Relaxed structures from a DFT study of F on O's site next to a vacancy of Al in Al2O3 (C2/m)

They can include metastable forms and reference structures, such as a clean host or a free molecule. Learned potentials proposed many of the starting structures, and made any amorphous part.

A periodic cell (Al75FO113, net moment 2 μB), relaxed in HSE06:
189
Lattice="1.3653 11.6324 -5.4461 -10.4372 5.8162 -5.4461 3.1706 7.2702 10.8922" pbc="T T T"
Al -8.43 14.553 -9.284
Al -8.436 17.44 -9.283
O -7.985 11.633 -7.58
O -8.016 14.547 -7.583
O -8.017 17.448 -7.577
Al -5.186 15.95 -7.05
Al -5.187 12.963 -7.039
O -4.274 14.479 -6.778
O -4.19 11.577 -6.694
Al -8.235 10.187 -6.448
Al -8.307 13.088 -6.444
Al -2.437 14.514 -6.438
Al -8.319 15.989 -6.441
O -0.575 11.641 -5.82
O -6.507 13.087 -5.816
O -6.485 15.988 -5.811
O -6.486 18.906 -5.816
O -6.467 10.184 -5.662
Al -4.532 10.305 -5.441
O -2.6 10.184 -5.228
O -8.515 8.713 -5.08
O -8.498 11.641 -5.077
O -2.561 13.089 -5.075
O -8.479 14.546 -5.082
O -2.585 15.987 -5.087
Al -0.762 13.084 -4.457
Al -6.631 14.512 -4.461
Al -6.642 17.43 -4.453
Al -6.64 5.828 -4.449
Al -6.746 8.742 -4.443
O -4.817 8.745 -4.362
Al -0.838 10.185 -4.442
Al -6.709 11.615 -4.397
Al -6.649 20.348 -4.449
O -4.878 11.568 -4.177
O 1.057 10.178 -4.126
O 1.076 13.084 -4.123
O -4.796 14.472 -4.112
O -4.802 17.418 -4.121
Al -3.831 7.335 -3.857
Al -3.876 12.957 -3.847
Al -3.879 15.94 -3.842
O -6.942 4.368 -3.313
O -6.941 7.285 -3.313
O -1.071 8.718 -3.318
O -7.044 10.15 -3.252
O -1.078 11.636 -3.313
O -6.992 13.083 -3.297
O -1.059 14.545 -3.317
O -6.952 15.977 -3.32
O -6.953 18.891 -3.318
O -6.94 21.799 -3.313
O -3.492 4.351 -2.133
O -3.51 7.288 -2.138
O -3.496 13.066 -2.123
O -3.476 15.984 -2.132
O -3.473 18.899 -2.127
O -3.429 10.175 -2.046
Al -0.649 2.919 -1.61
Al -0.636 5.806 -1.607
Al -6.553 7.256 -1.608
Al -0.651 8.72 -1.62
Al -6.564 10.172 -1.59
Al -0.662 11.629 -1.616
Al -6.562 13.081 -1.605
Al -0.655 14.537 -1.619
Al -6.564 15.988 -1.614
Al -0.652 17.453 -1.628
Al -6.559 18.895 -1.61
Al -6.539 21.81 -1.608
O 0.308 4.361 -1.323
O -5.632 5.795 -1.316
O 0.283 7.271 -1.324
O -5.605 8.726 -1.347
O 0.272 10.178 -1.317
O -5.617 11.621 -1.319
O 0.268 13.081 -1.313
O -5.63 14.535 -1.31
O 0.266 15.995 -1.308
O -5.624 17.44 -1.323
O -5.617 20.347 -1.32
Al -3.792 5.798 -1.012
Al 2.113 13.081 -0.995
Al -3.794 14.534 -1.017
Al -3.789 17.443 -1.004
Al -3.787 20.358 -0.991
Al -3.804 8.68 -0.94
Al -3.805 11.672 -0.941
O -1.952 2.918 -0.374
O -1.959 5.824 -0.383
O -1.968 8.742 -0.389
O -7.859 10.173 -0.356
O -1.969 11.615 -0.375
O -7.858 13.082 -0.368
O -1.957 14.533 -0.371
O -1.947 17.446 -0.385
O -3.947 7.264 0.369
O -3.95 10.179 0.408
O 1.961 11.634 0.369
O -3.94 13.098 0.389
O 1.953 14.542 0.374
O -3.933 16.001 0.371
O -3.928 18.893 0.372
O -3.941 21.807 0.381
Al -2.102 15.969 0.929
Al -2.092 18.943 0.942
Al -2.123 4.354 0.98
Al -2.11 7.263 0.992
Al -2.116 10.187 1.003
Al -8.021 11.628 1
Al -2.111 13.102 1.021
O -0.289 4.368 1.321
O -0.279 7.279 1.314
O -6.167 8.707 1.313
O -0.275 10.184 1.319
O -6.175 11.628 1.318
O -0.277 13.094 1.317
O -6.173 14.543 1.32
O -0.299 16.004 1.339
O -6.165 17.451 1.314
O -0.282 18.904 1.315
O -6.168 20.352 1.321
Al 0.634 2.909 1.612
Al 0.649 5.818 1.604
Al -5.244 7.245 1.617
Al 0.667 8.73 1.604
Al -5.252 10.17 1.631
Al 0.661 11.638 1.608
Al -5.253 13.085 1.622
Al 0.655 14.55 1.609
Al -5.239 15.995 1.615
Al 0.654 17.453 1.592
Al -5.232 18.904 1.614
F -2.414 17.448 2.002
O -2.427 5.816 2.118
O -2.42 8.724 2.121
O -2.418 11.651 2.135
O -2.4 14.595 2.142
O -2.401 20.323 2.13
O 1.036 2.904 3.32
O 1.041 5.82 3.314
O 1.05 8.734 3.315
O -4.842 10.178 3.331
O 1.045 11.651 3.317
O -4.84 13.085 3.32
O 1.042 14.559 3.315
O -4.815 15.995 3.315
O 1.139 17.421 3.253
O 1.087 20.356 3.295
Al -2.018 8.742 3.825
Al -2.023 11.67 3.846
Al -2.072 14.618 3.865
O -1.096 7.28 4.122
O -1.097 10.201 4.12
O -6.979 11.634 4.124
O -1.115 13.146 4.123
O -6.989 14.543 4.116
Al 0.749 4.363 4.448
Al 0.749 7.276 4.446
Al 0.745 10.191 4.45
O -1.082 16.02 4.371
Al 0.845 16.015 4.447
Al 0.808 18.888 4.397
Al -5.146 11.638 4.469
Al 0.735 13.104 4.46
Al -5.165 14.542 4.452
O -3.317 8.728 5.07
O 2.576 10.18 5.074
O -3.319 11.642 5.088
O 2.585 13.08 5.074
O -3.366 14.534 5.083
O 2.613 15.98 5.082
O 0.589 5.813 5.804
O 0.589 8.725 5.808
O 0.586 11.641 5.809
O -5.319 13.079 5.826
O 0.635 14.531 5.815
Al 2.42 8.728 6.442
Al 2.425 11.635 6.438
Al 2.437 14.535 6.446
Al -3.479 10.182 6.464
O -1.637 10.191 6.757
O -1.618 13.135 6.765
Al -0.708 8.734 7.048
Al -0.713 11.657 7.053
O 2.124 7.27 7.572
O 2.12 10.184 7.572
O 2.122 13.081 7.58
Al 2.519 7.27 9.282

A periodic cell (Al75FO113, charge -1, net moment 1 μB), relaxed in HSE06:
189
Lattice="1.3653 11.6324 -5.4461 -10.4372 5.8162 -5.4461 3.1706 7.2702 10.8922" pbc="T T T"
Al -8.44 14.552 -9.286
Al -8.432 17.441 -9.285
O -7.986 11.631 -7.582
O -8.025 14.546 -7.584
O -8.028 17.443 -7.574
Al -5.186 15.944 -7.053
Al -5.174 12.943 -7.03
O -4.272 14.475 -6.776
O -4.187 11.563 -6.675
Al -8.218 10.178 -6.438
Al -8.306 13.082 -6.444
Al -2.434 14.512 -6.436
Al -8.325 15.986 -6.44
O -0.569 11.653 -5.816
O -6.508 13.094 -5.822
O -6.487 15.987 -5.813
O -6.49 18.898 -5.812
O -6.477 10.177 -5.659
Al -4.529 10.179 -5.44
O -2.585 10.18 -5.227
O -8.497 8.707 -5.079
O -8.495 11.651 -5.083
O -2.554 13.097 -5.071
O -8.481 14.549 -5.08
O -2.579 15.987 -5.086
Al -6.636 5.841 -4.454
Al -0.849 10.179 -4.451
Al -0.756 13.082 -4.459
Al -6.629 14.506 -4.466
Al -6.643 17.428 -4.454
Al -6.694 8.749 -4.398
Al -6.693 11.602 -4.401
Al -6.65 20.347 -4.449
O -4.877 8.799 -4.192
O -4.876 11.554 -4.192
O 1.056 10.181 -4.129
O 1.085 13.089 -4.12
O -4.795 14.467 -4.115
O -4.801 17.413 -4.12
Al -3.891 7.409 -3.857
Al -3.882 12.938 -3.86
Al -3.877 15.934 -3.847
O -6.946 4.368 -3.313
O -6.988 7.267 -3.298
O -1.068 8.719 -3.314
O -1.072 11.636 -3.315
O -6.99 13.084 -3.302
O -1.051 14.547 -3.318
O -6.95 15.975 -3.322
O -6.949 18.887 -3.319
O -6.934 21.799 -3.318
O -7.104 10.177 -3.237
O -3.492 4.35 -2.132
O -3.508 7.278 -2.132
O -3.499 13.063 -2.131
O -3.478 15.984 -2.135
O -3.477 18.9 -2.126
O -3.398 10.172 -2.026
Al -0.631 5.804 -1.605
Al -6.558 7.249 -1.607
Al -0.658 8.718 -1.618
Al -6.565 10.169 -1.597
Al -0.667 11.628 -1.618
Al -6.561 13.079 -1.612
Al -0.65 14.539 -1.621
Al -6.564 15.988 -1.615
Al -0.648 17.458 -1.627
Al -6.569 18.897 -1.608
Al -6.56 21.811 -1.606
O 0.315 4.36 -1.32
O -5.634 5.79 -1.311
O 0.281 7.272 -1.32
O -5.623 8.719 -1.317
O 0.265 10.176 -1.312
O -5.618 11.62 -1.319
O 0.265 13.079 -1.311
O -5.629 14.535 -1.314
O 0.269 15.998 -1.313
O -5.627 17.443 -1.324
O -5.626 20.349 -1.321
Al -3.788 5.799 -1.019
Al -3.812 8.67 -0.953
Al 2.11 13.08 -0.994
Al -3.791 14.532 -1.023
Al -3.789 17.442 -1.003
Al -3.795 20.36 -0.989
Al -3.809 11.671 -0.946
O -1.944 2.921 -0.375
O -1.953 5.82 -0.379
O -1.969 8.736 -0.38
O -7.86 10.175 -0.355
O -1.971 11.615 -0.374
O -7.857 13.087 -0.373
O -1.957 14.534 -0.379
O -1.948 17.45 -0.39
O -3.946 7.261 0.376
O -3.952 10.179 0.41
O 1.958 11.631 0.373
O -3.942 13.098 0.383
O 1.955 14.54 0.373
O -3.932 16.004 0.365
O -3.933 18.899 0.371
O -3.945 21.804 0.383
Al -2.096 15.968 0.939
Al -2.093 18.946 0.943
Al -2.113 4.354 0.979
Al -2.108 7.265 0.993
Al -2.12 10.189 1.004
Al -8.02 11.63 1
Al -2.114 13.109 1.028
O -0.276 4.367 1.324
O -0.276 7.279 1.319
O -6.17 8.704 1.322
O -0.278 10.186 1.323
O -6.173 11.629 1.315
O -0.277 13.096 1.314
O -6.166 14.547 1.313
O -0.285 16.006 1.317
O -6.163 17.449 1.31
O -0.281 18.909 1.314
O -6.177 20.352 1.319
Al 0.657 2.91 1.61
Al 0.662 5.819 1.605
Al -5.246 7.242 1.617
Al 0.665 8.732 1.606
Al -5.255 10.169 1.631
Al 0.659 11.641 1.614
Al -5.251 13.087 1.622
Al 0.658 14.551 1.612
Al -5.232 15.997 1.614
Al 0.656 17.458 1.601
Al -5.239 18.907 1.614
F -2.422 17.455 1.989
O -2.421 5.816 2.119
O -2.42 8.726 2.125
O -2.42 11.653 2.136
O -2.403 14.591 2.136
O -2.395 20.324 2.135
O 1.201 17.45 3.239
O 1.031 2.903 3.326
O 1.032 5.829 3.319
O 1.045 8.741 3.318
O -4.846 10.177 3.331
O 1.047 11.653 3.321
O -4.844 13.082 3.319
O 1.089 14.543 3.303
O -4.811 15.996 3.31
O 1.087 20.358 3.298
Al -2.02 8.754 3.829
Al -2.024 11.695 3.848
Al -2.012 14.694 3.867
O -1.099 7.29 4.125
O -1.102 10.216 4.121
O -6.986 11.629 4.122
O -1.106 13.162 4.114
O -6.977 14.541 4.117
O -1.016 16.067 4.216
Al 0.751 4.366 4.449
Al 0.797 16.024 4.405
Al 0.798 18.878 4.402
Al 0.747 7.281 4.451
Al 0.74 10.2 4.455
Al -5.15 11.64 4.469
Al 0.728 13.121 4.468
Al -5.138 14.547 4.457
O -3.32 8.732 5.072
O 2.576 10.181 5.074
O -3.321 11.64 5.087
O 2.581 13.076 5.081
O -3.341 14.534 5.076
O 2.598 15.974 5.081
O 0.59 5.82 5.804
O 0.588 8.729 5.812
O 0.585 11.639 5.814
O -5.318 13.075 5.821
O 0.611 14.529 5.827
Al 2.425 8.731 6.441
Al 2.424 11.64 6.441
Al 2.41 14.541 6.443
Al -3.479 10.186 6.467
O -1.635 10.201 6.759
O -1.629 13.15 6.775
Al -0.71 8.742 7.054
Al -0.717 11.68 7.054
O 2.14 7.277 7.568
O 2.128 10.184 7.574
O 2.128 13.078 7.585
Al 2.519 7.272 9.282
Al 2.535 10.187 9.285

A periodic cell (Al75FO113, charge -2), relaxed in HSE06:
189
Lattice="1.3653 11.6324 -5.4461 -10.4372 5.8162 -5.4461 3.1706 7.2702 10.8922" pbc="T T T"
Al -8.403 14.544 -9.278
Al -8.408 17.461 -9.274
O -8.039 11.651 -7.584
O -8.032 14.556 -7.567
O -8.03 17.471 -7.562
Al -5.202 12.955 -7.06
Al -5.187 15.939 -7.06
O -4.269 14.469 -6.776
Al -8.227 10.177 -6.453
Al -2.426 14.498 -6.471
Al -8.32 13.083 -6.43
Al -8.327 16.01 -6.433
O -0.568 11.634 -5.775
O -6.495 13.088 -5.823
O -6.492 15.995 -5.821
O -6.493 18.898 -5.815
O -6.599 10.173 -5.672
O -8.523 8.661 -5.068
O -8.524 11.698 -5.082
O -2.554 13.103 -5.06
O -8.487 14.562 -5.075
O -2.566 16.003 -5.084
O -2.54 10.178 -4.986
Al -6.638 5.812 -4.461
Al -6.659 8.767 -4.483
Al -6.664 11.569 -4.477
Al -6.644 14.518 -4.462
Al -6.647 17.446 -4.459
Al -0.747 10.188 -4.411
Al -0.739 13.1 -4.419
Al -6.664 20.358 -4.443
O -4.806 8.687 -4.134
O 1.098 10.186 -4.106
O -4.809 11.637 -4.139
O 1.086 13.096 -4.108
O -4.798 14.542 -4.138
O -4.798 17.448 -4.142
Al -3.911 10.164 -3.865
Al -3.88 7.237 -3.844
Al -3.879 13.078 -3.842
Al -3.87 15.991 -3.847
O -6.941 4.335 -3.323
O -6.945 7.255 -3.325
O -1.038 8.718 -3.297
O -1.043 11.658 -3.286
O -6.935 13.078 -3.33
O -1.036 14.594 -3.308
O -6.945 15.99 -3.326
O -6.938 18.888 -3.315
O -6.97 21.808 -3.311
O -6.972 10.161 -3.247
O -3.489 4.334 -2.135
O -3.483 7.255 -2.132
O -3.504 10.175 -2.136
O -3.476 13.086 -2.134
O -3.457 15.991 -2.148
O -3.462 18.908 -2.15
Al -0.62 5.813 -1.615
Al -6.567 7.248 -1.621
Al -0.647 8.75 -1.602
Al -6.546 10.168 -1.574
Al -0.653 11.692 -1.585
Al -6.556 13.075 -1.624
Al -0.651 14.682 -1.587
Al -6.547 15.996 -1.616
Al -6.548 18.889 -1.608
Al -6.575 21.805 -1.61
O 0.3 4.36 -1.309
O -5.632 5.785 -1.325
O 0.268 7.291 -1.308
O -5.624 8.697 -1.298
O 0.266 10.215 -1.306
O -5.616 11.631 -1.303
O 0.255 13.162 -1.312
O -5.621 14.535 -1.336
O -5.597 17.443 -1.337
O -5.628 20.355 -1.33
O 0.334 16.052 -1.191
Al -3.79 5.797 -1.012
Al -3.793 8.724 -1.011
Al -3.783 11.636 -0.994
Al 2.093 13.123 -0.974
Al -3.787 14.541 -1.004
Al -3.701 17.449 -1.024
Al -3.787 20.358 -1.008
O -1.941 2.915 -0.373
O -1.943 5.816 -0.393
O -1.96 8.738 -0.374
O -7.846 10.167 -0.351
O -1.958 11.647 -0.356
O -7.842 13.105 -0.377
O -1.975 14.561 -0.366
O -1.929 17.451 -0.283
Al -0.012 17.458 -0.058
O -3.982 15.993 0.347
O -3.979 18.905 0.343
O -3.931 7.264 0.369
O -3.944 10.18 0.383
O 1.947 11.649 0.375
O -3.951 13.087 0.37
O 1.97 14.543 0.391
O -3.947 21.809 0.362
Al -2.093 4.332 0.929
Al -2.102 7.32 0.94
Al -2.12 10.201 1.022
Al -8.121 11.632 1.001
Al -2.11 13.129 1.008
Al -2.215 16.018 1.004
Al -2.212 18.883 1.001
O -0.291 4.382 1.335
O -0.303 7.298 1.332
O -6.179 8.727 1.32
O -0.276 10.22 1.319
O -6.21 11.635 1.32
O -0.264 13.185 1.336
O -6.183 14.537 1.31
O -0.347 16.142 1.343
O -6.178 17.45 1.31
O -0.345 18.756 1.343
O -6.168 20.362 1.32
Al 0.655 2.922 1.615
Al 0.645 5.843 1.597
Al -5.245 7.277 1.6
Al 0.653 8.756 1.606
Al -5.267 10.193 1.607
Al 0.643 11.702 1.613
Al -5.261 13.079 1.608
Al 0.665 14.698 1.623
Al -5.257 15.992 1.611
Al -5.247 18.901 1.609
F -2.425 5.827 1.989
O -2.406 8.707 2.135
O -2.409 11.657 2.135
O -2.467 14.561 2.132
O -2.415 17.451 2.141
O -2.469 20.34 2.128
Al -0.773 17.443 2.894
O 1.153 5.833 3.25
O 1.062 2.918 3.316
O 1.064 8.742 3.304
O -4.852 10.183 3.31
O 1.03 11.64 3.32
O -4.862 13.076 3.318
O 1.128 14.543 3.314
O -4.872 15.974 3.31
O 1.136 20.338 3.312
O 0.994 17.442 3.416
Al -2.011 11.647 3.845
Al -2.03 14.653 3.837
Al -2.012 8.625 3.857
O -0.972 16.006 4.033
O -0.967 18.882 4.033
O -1.115 10.153 4.118
O -7.006 11.625 4.132
O -1.106 13.136 4.12
O -7.003 14.522 4.126
O -1.035 7.245 4.256
Al 0.799 4.398 4.408
Al 0.797 7.261 4.41
Al 0.739 13.106 4.433
Al 0.727 10.171 4.46
Al -5.157 11.63 4.457
Al -5.156 14.541 4.462
Al 0.794 15.984 4.494
Al 0.798 18.898 4.496
O -3.339 8.712 5.076
O 2.583 10.187 5.064
O -3.314 11.622 5.081
O 2.586 13.073 5.078
O -3.324 14.533 5.075
O 2.603 15.984 5.113
O 0.566 5.825 5.666
O 0.609 8.727 5.826
O 0.583 11.619 5.811
O -5.31 13.066 5.82
O 0.61 14.523 5.828
Al 2.415 8.721 6.436
Al -3.464 10.141 6.44
Al 2.422 11.63 6.426
Al 2.434 14.538 6.451
O -1.621 10.071 6.78
O -1.625 13.036 6.768
Al -0.715 11.554 7.048
Al -0.69 8.561 7.064
O 2.101 7.271 7.573
O 2.136 10.187 7.572
O 2.129 13.082 7.577
Al 2.493 7.262 9.279
Al 2.54 10.179 9.277

A periodic cell (Al75FO113, net moment 2 μB), relaxed in DD-r2SCAN (33.2% exact exchange):
189
Lattice="1.3586 11.5454 -5.41 -10.3475 5.7727 -5.41 3.1359 7.2159 10.82" pbc="T T T"
Al -8.35 14.445 -9.222
Al -8.358 17.31 -9.221
O -7.91 11.547 -7.53
O -7.94 14.439 -7.532
O -7.941 17.318 -7.527
Al -5.144 12.865 -6.993
Al -5.141 15.83 -7.003
O -4.15 11.491 -6.653
O -4.233 14.37 -6.734
Al -8.161 10.111 -6.406
Al -8.234 12.99 -6.4
Al -2.411 14.406 -6.395
Al -8.244 15.871 -6.397
O -0.564 11.554 -5.777
O -6.449 12.99 -5.773
O -6.426 15.869 -5.769
O -6.427 18.765 -5.774
O -6.409 10.109 -5.626
Al -4.491 10.231 -5.406
O -2.576 10.109 -5.19
O -2.561 15.868 -5.054
O -8.443 8.649 -5.049
O -8.426 11.554 -5.045
O -2.537 12.991 -5.044
O -8.407 14.438 -5.05
Al -6.584 5.785 -4.419
Al -6.689 8.676 -4.416
Al -0.83 10.11 -4.409
Al -6.653 11.531 -4.369
Al -0.753 12.987 -4.426
Al -6.575 14.404 -4.431
Al -6.585 17.3 -4.423
Al -6.592 20.196 -4.419
O -4.77 8.679 -4.339
O 1.05 10.102 -4.095
O -4.836 11.484 -4.149
O 1.069 12.988 -4.093
O -4.754 14.364 -4.081
O -4.76 17.287 -4.09
Al -3.79 7.28 -3.83
Al -3.837 12.86 -3.819
Al -3.841 15.821 -3.815
O -6.887 4.336 -3.29
O -6.885 7.232 -3.29
O -1.063 8.653 -3.293
O -1.07 11.551 -3.288
O -6.937 12.986 -3.274
O -1.053 14.437 -3.294
O -6.897 15.859 -3.297
O -6.898 18.751 -3.295
O -6.884 21.637 -3.29
O -6.986 10.075 -3.234
O -3.458 4.319 -2.119
O -3.476 7.232 -2.123
O -3.46 12.971 -2.108
O -3.441 15.866 -2.116
O -3.438 18.758 -2.112
O -3.4 10.099 -2.045
Al -0.645 2.898 -1.599
Al -0.632 5.763 -1.595
Al -6.501 7.202 -1.597
Al -0.646 8.654 -1.607
Al -6.512 10.097 -1.581
Al -0.657 11.544 -1.603
Al -6.51 12.984 -1.594
Al -0.652 14.429 -1.607
Al -6.513 15.869 -1.602
Al -0.649 17.323 -1.615
Al -6.507 18.755 -1.599
Al -6.488 21.648 -1.596
O 0.308 4.328 -1.316
O -5.585 5.752 -1.309
O 0.283 7.216 -1.315
O -5.558 8.661 -1.341
O 0.272 10.103 -1.309
O -5.569 11.535 -1.313
O 0.268 12.986 -1.305
O -5.582 14.428 -1.302
O 0.265 15.876 -1.3
O -5.576 17.311 -1.315
O -5.569 20.195 -1.312
Al -3.759 5.754 -1.003
Al 2.098 12.984 -0.987
Al -3.761 14.427 -1.008
Al -3.756 17.314 -0.995
Al -3.753 20.206 -0.984
Al -3.772 8.613 -0.934
Al -3.773 11.587 -0.935
O -1.935 2.897 -0.368
O -1.942 5.78 -0.378
O -1.952 8.676 -0.384
O -7.793 10.098 -0.352
O -1.953 11.529 -0.371
O -7.793 12.985 -0.363
O -1.94 14.425 -0.365
O -1.93 17.316 -0.376
O -3.916 7.21 0.365
O -3.92 10.103 0.396
O 1.944 11.547 0.365
O -3.91 13.001 0.384
O 1.936 14.434 0.371
O -3.903 15.883 0.369
O -3.898 18.751 0.369
O -3.911 21.644 0.376
Al -2.087 15.852 0.928
Al -2.078 18.8 0.94
Al -2.108 4.323 0.975
Al -2.095 7.21 0.986
Al -2.101 10.111 0.995
Al -7.957 11.542 0.994
Al -2.095 13.004 1.013
O -0.289 4.336 1.315
O -0.279 7.226 1.308
O -6.118 8.642 1.306
O -0.275 10.109 1.312
O -6.126 11.542 1.311
O -0.276 12.996 1.311
O -6.125 14.435 1.314
O -0.298 15.885 1.335
O -6.118 17.321 1.308
O -0.282 18.764 1.31
O -6.119 20.201 1.315
Al 0.63 2.889 1.602
Al 0.645 5.776 1.595
Al -5.199 7.19 1.607
Al 0.663 8.665 1.595
Al -5.206 10.094 1.618
Al 0.658 11.551 1.598
Al -5.209 12.988 1.612
Al 0.651 14.441 1.6
Al -5.196 15.876 1.605
Al 0.65 17.323 1.585
Al -5.188 18.764 1.604
F -2.4 17.318 1.993
O -2.414 5.773 2.106
O -2.408 8.66 2.107
O -2.405 11.563 2.121
O -2.387 14.485 2.129
O -2.39 20.173 2.116
O 1.13 17.291 3.236
O 1.029 2.883 3.298
O 1.034 5.777 3.293
O 1.043 8.67 3.294
O -4.8 10.103 3.307
O 1.038 11.564 3.295
O -4.799 12.988 3.298
O 1.033 14.451 3.294
O -4.775 15.875 3.292
O 1.081 20.204 3.274
Al -2.01 8.677 3.8
Al -2.014 11.583 3.82
Al -2.064 14.509 3.84
O -1.091 7.227 4.094
O -1.091 10.126 4.091
O -6.925 11.547 4.095
O -1.11 13.048 4.094
O -6.936 14.434 4.088
Al 0.74 4.331 4.42
Al 0.739 7.222 4.418
Al 0.736 10.115 4.422
Al -5.107 11.551 4.44
Al 0.726 13.007 4.431
Al -5.127 14.433 4.424
O -1.081 15.898 4.351
Al 0.834 15.895 4.422
Al 0.799 18.749 4.37
O -3.293 8.664 5.04
O 2.552 10.105 5.043
O 2.561 12.983 5.043
O -3.295 11.555 5.056
O -3.344 14.426 5.053
O 2.589 15.862 5.052
O 0.577 5.77 5.766
O 0.578 8.66 5.769
O 0.574 11.554 5.769
O -5.283 12.981 5.786
O 0.625 14.422 5.775
Al 2.393 8.663 6.4
Al -3.457 10.106 6.42
Al 2.398 11.549 6.395
Al 2.411 14.427 6.404
O -1.631 10.115 6.715
O -1.611 13.038 6.723
Al -0.705 8.67 7.003
Al -0.71 11.571 7.007
O 2.096 7.216 7.523
O 2.091 10.108 7.523
O 2.093 12.984 7.532
Al 2.487 7.215 9.221

A periodic cell (Al75FO113, charge -1, net moment 1 μB), relaxed in DD-r2SCAN (33.2% exact exchange):
189
Lattice="1.3586 11.5454 -5.41 -10.3475 5.7727 -5.41 3.1359 7.2159 10.82" pbc="T T T"
Al -8.361 14.443 -9.224
Al -8.354 17.311 -9.223
O -7.912 11.545 -7.534
O -7.95 14.438 -7.534
O -7.953 17.314 -7.524
Al -5.133 12.845 -6.985
Al -5.142 15.824 -7.007
O -4.232 14.366 -6.733
O -4.149 11.477 -6.634
Al -8.145 10.102 -6.397
Al -8.233 12.985 -6.401
Al -2.409 14.404 -6.394
Al -8.25 15.867 -6.397
O -0.56 11.566 -5.774
O -6.45 12.996 -5.78
O -6.429 15.867 -5.772
O -6.432 18.757 -5.771
O -6.419 10.102 -5.625
Al -4.49 10.103 -5.405
O -2.562 10.104 -5.19
O -8.424 11.564 -5.052
O -2.556 15.867 -5.054
O -8.425 8.643 -5.048
O -2.531 12.998 -5.04
O -8.41 14.441 -5.049
Al -6.58 5.798 -4.425
Al -6.637 8.682 -4.372
Al -0.841 10.103 -4.419
Al -6.637 11.518 -4.375
Al -0.747 12.985 -4.429
Al -6.573 14.399 -4.437
Al -6.586 17.298 -4.425
Al -6.593 20.195 -4.42
O -4.835 8.733 -4.164
O -4.835 11.469 -4.164
O 1.049 10.105 -4.099
O 1.078 12.993 -4.091
O -4.753 14.359 -4.085
O -4.76 17.282 -4.091
Al -3.853 7.356 -3.83
Al -3.844 12.84 -3.832
Al -3.839 15.814 -3.82
O -6.892 4.336 -3.291
O -6.934 7.213 -3.276
O -1.061 8.654 -3.29
O -1.065 11.551 -3.291
O -6.936 12.987 -3.28
O -1.045 14.439 -3.295
O -6.896 15.856 -3.299
O -6.894 18.746 -3.296
O -6.879 21.637 -3.296
O -7.047 10.101 -3.219
O -3.458 4.317 -2.118
O -3.472 7.223 -2.117
O -3.464 12.968 -2.116
O -3.444 15.866 -2.12
O -3.442 18.759 -2.111
O -3.368 10.097 -2.024
Al -0.633 2.895 -1.596
Al -0.628 5.76 -1.594
Al -6.507 7.195 -1.597
Al -0.654 8.653 -1.606
Al -6.513 10.094 -1.589
Al -0.662 11.543 -1.605
Al -6.51 12.982 -1.601
Al -0.648 14.431 -1.609
Al -6.514 15.869 -1.603
Al -0.646 17.329 -1.614
Al -6.518 18.757 -1.597
Al -6.509 21.648 -1.595
O 0.315 4.327 -1.313
O -5.587 5.746 -1.304
O 0.28 7.217 -1.312
O -5.575 8.654 -1.312
O 0.265 10.101 -1.304
O -5.571 11.534 -1.314
O 0.265 12.984 -1.303
O -5.582 14.427 -1.307
O 0.268 15.88 -1.306
O -5.58 17.313 -1.317
O -5.579 20.197 -1.314
Al -3.756 5.755 -1.01
Al 2.095 12.983 -0.987
Al -3.759 14.425 -1.014
Al -3.757 17.313 -0.995
Al -3.762 20.209 -0.983
Al -3.78 8.604 -0.946
Al -3.777 11.587 -0.94
O -1.928 2.899 -0.37
O -1.936 5.776 -0.374
O -1.953 8.671 -0.376
O -7.794 10.1 -0.353
O -1.955 11.53 -0.37
O -7.793 12.99 -0.368
O -1.941 14.426 -0.373
O -1.931 17.32 -0.382
O -3.916 7.207 0.371
O -3.922 10.103 0.398
O 1.94 11.545 0.369
O -3.913 13.001 0.378
O 1.937 14.432 0.369
O -3.902 15.886 0.362
O -3.903 18.757 0.367
O -3.916 21.642 0.377
Al -2.082 15.85 0.936
Al -2.079 18.804 0.94
Al -2.098 4.322 0.973
Al -2.094 7.211 0.985
Al -2.105 10.113 0.996
Al -7.958 11.543 0.992
Al -2.099 13.011 1.019
O -0.277 4.335 1.317
O -0.276 7.225 1.312
O -6.121 8.639 1.314
O -0.278 10.111 1.316
O -6.124 11.543 1.307
O -0.277 12.998 1.308
O -6.12 14.438 1.306
O -0.285 15.887 1.311
O -6.116 17.319 1.303
O -0.282 18.769 1.308
O -6.13 20.201 1.312
Al 0.653 2.889 1.6
Al 0.657 5.776 1.595
Al -5.202 7.187 1.607
Al 0.661 8.667 1.596
Al -5.21 10.093 1.618
Al 0.655 11.555 1.603
Al -5.208 12.99 1.611
Al 0.654 14.443 1.602
Al -5.19 15.878 1.602
Al 0.65 17.328 1.594
Al -5.196 18.766 1.603
F -2.409 17.325 1.978
O -2.408 5.774 2.107
O -2.408 8.662 2.111
O -2.408 11.565 2.12
O -2.393 14.481 2.121
O -2.384 20.174 2.12
O 1.191 17.32 3.221
O 1.024 2.882 3.304
O 1.024 5.786 3.297
O 1.037 8.676 3.296
O -4.805 10.102 3.307
O 1.039 11.566 3.299
O -4.804 12.984 3.296
O 1.081 14.434 3.281
O -4.772 15.876 3.286
O 1.079 20.206 3.277
Al -2.012 8.69 3.804
Al -2.015 11.609 3.821
Al -2.005 14.586 3.839
O -1.094 7.237 4.096
O -1.097 10.141 4.091
O -6.932 11.543 4.093
O -1.101 13.065 4.084
O -6.924 14.432 4.088
O -1.013 15.948 4.186
Al 0.741 4.334 4.42
Al 0.736 7.227 4.422
Al 0.73 10.124 4.426
Al -5.111 11.554 4.439
Al 0.719 13.023 4.438
Al -5.1 14.439 4.428
Al 0.787 15.904 4.379
Al 0.788 18.738 4.376
O -3.297 8.667 5.041
O 2.551 10.105 5.043
O 2.556 12.98 5.05
O -3.318 14.427 5.045
O -3.298 11.553 5.055
O 2.573 15.856 5.051
O 0.578 5.777 5.766
O 0.577 8.665 5.772
O 0.573 11.553 5.773
O -5.282 12.977 5.78
O 0.599 14.423 5.785
Al 2.397 8.666 6.398
Al -3.458 10.111 6.422
Al 2.396 11.553 6.397
Al 2.384 14.433 6.401
O -1.629 10.126 6.716
O -1.622 13.053 6.732
Al -0.708 8.677 7.008
Al -0.715 11.594 7.008
O 2.111 7.223 7.518
O 2.099 10.108 7.525
O 2.099 12.981 7.535
Al 2.487 7.217 9.221
